Relaxed structures: Fm-3m GeTe(100) on P-4m2 AlInP2(100) [zincblende (110)]

4 cells of GeTe(100) on 3 of AlInP2(100), with [001] along [001]; the film is strained by +0.9% and −4.3% in the plane and +0.1% along its normal. The learned potential PET-MAD placed the film on the substrate, for up to three pairs of terminations. DFT then relaxed up to 6 Å on each side of the interface, with the rest of the substrate held and the rest of the film rigid, and the same atoms of each slab alone.

The strained slab of Fm-3m GeTe(100) alone (32 Ge and 32 Te atoms), relaxed in r2SCAN+rVV10:
64
Lattice="0 5.688 0 -11.9988 0 0 0 0 34.56" pbc="T T F"
Te -8.618 1.108 6.843
Te -2.619 1.108 6.843
Te -11.618 3.952 6.843
Te -5.619 3.952 6.843
Ge -11.879 1.111 7.058
Ge -5.879 1.111 7.058
Ge -8.879 3.955 7.058
Ge -2.879 3.955 7.058
Ge -8.822 1.109 9.698
Ge -2.823 1.109 9.698
Ge -11.822 3.953 9.698
Ge -5.823 3.953 9.698
Te -11.634 1.104 9.819
Te -5.635 1.104 9.819
Te -8.634 3.948 9.819
Te -2.635 3.948 9.819
Ge -11.708 1.103 12.817
Te -8.708 1.103 12.817
Ge -5.708 1.103 12.817
Te -2.708 1.103 12.817
Te -11.708 3.947 12.817
Ge -8.708 3.947 12.817
Te -5.708 3.947 12.817
Ge -2.708 3.947 12.817
Te -11.708 1.103 15.793
Ge -8.708 1.103 15.793
Te -5.708 1.103 15.793
Ge -2.708 1.103 15.793
Ge -11.708 3.947 15.793
Te -8.708 3.947 15.793
Ge -5.708 3.947 15.793
Te -2.708 3.947 15.793
Ge -11.708 1.103 18.768
Te -8.708 1.103 18.768
Ge -5.708 1.103 18.768
Te -2.708 1.103 18.768
Te -11.708 3.947 18.768
Ge -8.708 3.947 18.768
Te -5.708 3.947 18.768
Ge -2.708 3.947 18.768
Te -11.708 1.103 21.744
Ge -8.708 1.103 21.744
Te -5.708 1.103 21.744
Ge -2.708 1.103 21.744
Ge -11.708 3.947 21.744
Te -8.708 3.947 21.744
Ge -5.708 3.947 21.744
Te -2.708 3.947 21.744
Te -8.613 1.113 24.734
Te -2.613 1.113 24.734
Te -11.612 3.957 24.734
Te -5.613 3.957 24.734
Ge -11.796 1.104 24.85
Ge -5.797 1.104 24.85
Ge -8.797 3.948 24.85
Ge -2.797 3.948 24.85
Ge -8.862 1.097 27.509
Ge -2.863 1.097 27.509
Ge -11.862 3.942 27.509
Ge -5.862 3.942 27.509
Te -11.58 1.116 27.731
Te -5.581 1.116 27.731
Te -8.581 3.96 27.731
Te -2.581 3.96 27.731

The interface (15 Al, 32 Ge, 15 In, 30 P and 32 Te atoms), relaxed in r2SCAN+rVV10:
124
Lattice="0 5.688 0 -11.9988 0 0 0 0 56" pbc="T T F"
P -8.002 1.447 6.922
P -4.002 1.447 6.922
P -0.003 1.447 6.922
Al -10.001 2.474 7.596
Al -6.002 2.474 7.596
Al -2.002 2.474 7.596
In -11.997 0.021 9.047
In -7.998 0.021 9.047
In -3.998 0.021 9.047
P -9.999 4.163 9.214
P -5.999 4.163 9.214
P -2 4.163 9.214
P -7.998 1.526 11.133
P -3.999 1.526 11.133
P 0.001 1.526 11.133
Al -9.998 2.829 11.191
Al -5.998 2.829 11.191
Al -1.999 2.829 11.191
In -7.999 0 13.163
In -4 0 13.163
In 0 0 13.163
P -9.999 4.138 13.163
P -5.999 4.138 13.163
P -2 4.138 13.163
P -7.999 1.55 15.162
P -4 1.55 15.162
P 0 1.55 15.162
Al -9.999 2.844 15.162
Al -5.999 2.844 15.162
Al -2 2.844 15.162
In -7.999 0 17.162
In -4 0 17.162
In 0 0 17.162
P -9.999 4.138 17.162
P -5.999 4.138 17.162
P -2 4.138 17.162
P -7.999 1.55 19.162
P -4 1.55 19.162
P 0 1.55 19.162
Al -9.999 2.844 19.162
Al -5.999 2.844 19.162
Al -2 2.844 19.162
P -5.961 4.146 21.148
P -10.018 4.176 21.105
In -7.985 5.658 21.128
In -3.957 0.014 21.192
In -0.028 0.023 21.186
P -1.992 4.112 21.211
P -8.011 1.609 23.056
Al -5.974 2.799 23.107
Al -10.007 2.915 23.099
P -3.967 1.531 23.239
P -11.979 1.581 23.191
Al -1.982 2.86 23.271
In -8.079 5.612 24.868
P -6.035 4.114 25.043
In -11.778 5.665 25.134
P -9.916 3.963 25.164
In -4.04 0.047 25.314
P -1.929 4.236 25.259
Ge -7.084 3.575 27.169
Ge -11.23 0.817 27.708
Te -7.653 0.808 27.667
Ge -1.628 3.66 27.653
Ge -4.891 0.777 27.776
Te -1.83 0.738 28.344
Te -10.782 3.569 28.303
Te -4.656 3.51 28.416
Ge -11.015 3.514 31.009
Ge -1.925 0.68 31.132
Te -7.745 3.502 31.242
Ge -4.989 3.493 31.162
Te -4.704 0.645 31.329
Te -10.716 0.651 31.308
Te -1.749 3.506 31.341
Ge -7.946 0.665 31.357
Ge -10.7 0.654 34.23
Te -7.7 0.654 34.23
Ge -4.701 0.654 34.23
Te -1.701 0.654 34.23
Te -10.7 3.498 34.23
Ge -7.7 3.498 34.23
Te -4.701 3.498 34.23
Ge -1.701 3.498 34.23
Te -10.7 0.654 37.206
Ge -7.7 0.654 37.206
Te -4.701 0.654 37.206
Ge -1.701 0.654 37.206
Ge -10.7 3.498 37.206
Te -7.7 3.498 37.206
Ge -4.701 3.498 37.206
Te -1.701 3.498 37.206
Ge -10.7 0.654 40.182
Te -7.7 0.654 40.182
Ge -4.701 0.654 40.182
Te -1.701 0.654 40.182
Te -10.7 3.498 40.182
Ge -7.7 3.498 40.182
Te -4.701 3.498 40.182
Ge -1.701 3.498 40.182
Te -10.7 0.654 43.158
Ge -7.7 0.654 43.158
Te -4.701 0.654 43.158
Ge -1.701 0.654 43.158
Ge -10.7 3.498 43.158
Te -7.7 3.498 43.158
Ge -4.701 3.498 43.158
Te -1.701 3.498 43.158
Te -7.605 0.664 46.147
Te -1.605 0.664 46.147
Te -10.605 3.508 46.147
Te -4.605 3.508 46.147
Ge -10.789 0.655 46.264
Ge -4.789 0.655 46.264
Ge -7.789 3.498 46.264
Ge -1.79 3.498 46.264
Ge -7.854 0.648 48.923
Ge -1.855 0.648 48.923
Ge -10.854 3.492 48.923
Ge -4.855 3.492 48.923
Te -10.573 0.667 49.144
Te -4.573 0.667 49.144
Te -7.573 3.511 49.144
Te -1.574 3.511 49.144
